Relaxed crystal structures

K3FeCl5 (C2/c), relaxed in r2SCAN+U+rVV10:
{"group": "C2/c", "cell": {"a": 15.114, "b": 8.712, "c": 6.886, "beta": 90.64}, "sites": [["K", "4e", 0, 0.4217, 0.25], ["K", "8f", 0.2094, 0.2099, 0.7396], ["Fe", "4a", 0, 0, 0], ["Cl", "4e", 0, 0.7852, 0.25], ["Cl", "8f", 0.108, 0.1088, 0.2837], ["Cl", "8f", 0.1671, 0.4892, 0.0002]]}

Cs3FeCl5 (Cmcm), relaxed in r2SCAN+U+rVV10:
{"group": "Cmcm", "cell": {"a": 15.617, "b": 11.984, "c": 5.901}, "sites": [["Fe", "4a", 0, 0, 0], ["Cs", "4c", 0, 0.6312, 0.25], ["Cs", "8g", 0.2618, 0.6341, 0.25], ["Cl", "4c", 0, 0.1565, 0.25], ["Cl", "8g", 0.11, 0.9035, 0.25], ["Cl", "8g", 0.1409, 0.3926, 0.25]]}

Rb3FeCl5 (Cmcm), relaxed in r2SCAN+U+rVV10:
{"group": "Cmcm", "cell": {"a": 15.167, "b": 11.419, "c": 5.771}, "sites": [["Fe", "4a", 0, 0, 0], ["Rb", "4c", 0, 0.6282, 0.25], ["Rb", "8g", 0.2621, 0.6327, 0.25], ["Cl", "4c", 0, 0.1637, 0.25], ["Cl", "8g", 0.1146, 0.8972, 0.25], ["Cl", "8g", 0.1436, 0.3933, 0.25]]}

RbCl (Pm-3m), relaxed in r2SCAN+U+rVV10:
{"group": "Pm-3m", "cell": {"a": 3.886}, "sites": [["Rb", "1a", 0, 0, 0], ["Cl", "1b", 0.5, 0.5, 0.5]]}

Cs3FeCl5 (Cmcm), relaxed in r2SCAN+U:
{"group": "Cmcm", "cell": {"a": 15.936, "b": 12.195, "c": 5.968}, "sites": [["Fe", "4a", 0, 0, 0], ["Cs", "4c", 0, 0.6315, 0.25], ["Cs", "8g", 0.2635, 0.6319, 0.25], ["Cl", "4c", 0, 0.1537, 0.25], ["Cl", "8g", 0.1077, 0.9058, 0.25], ["Cl", "8g", 0.1434, 0.3915, 0.25]]}

Fr7Fe2Cl11 (C2/m), relaxed in r2SCAN+U+rVV10:
{"group": "C2/m", "cell": {"a": 17.3, "b": 5.919, "c": 12.971, "beta": 94.25}, "sites": [["Fe", "4e", 0.25, 0.25, 0], ["Fr", "2b", 0, 0.5, 0], ["Fr", "4i", 0.0806, 0, 0.7579], ["Fr", "4i", 0.1632, 0, 0.3108], ["Fr", "4i", 0.3865, 0, 0.4635], ["Cl", "2c", 0, 0, 0.5], ["Cl", "4i", 0.2885, 0, 0.8671], ["Cl", "4i", 0.1321, 0, 0.0242], ["Cl", "4i", 0.3219, 0, 0.1324], ["Cl", "4i", 0.5318, 0, 0.2768], ["Cl", "4i", 0.2227, 0, 0.5921]]}
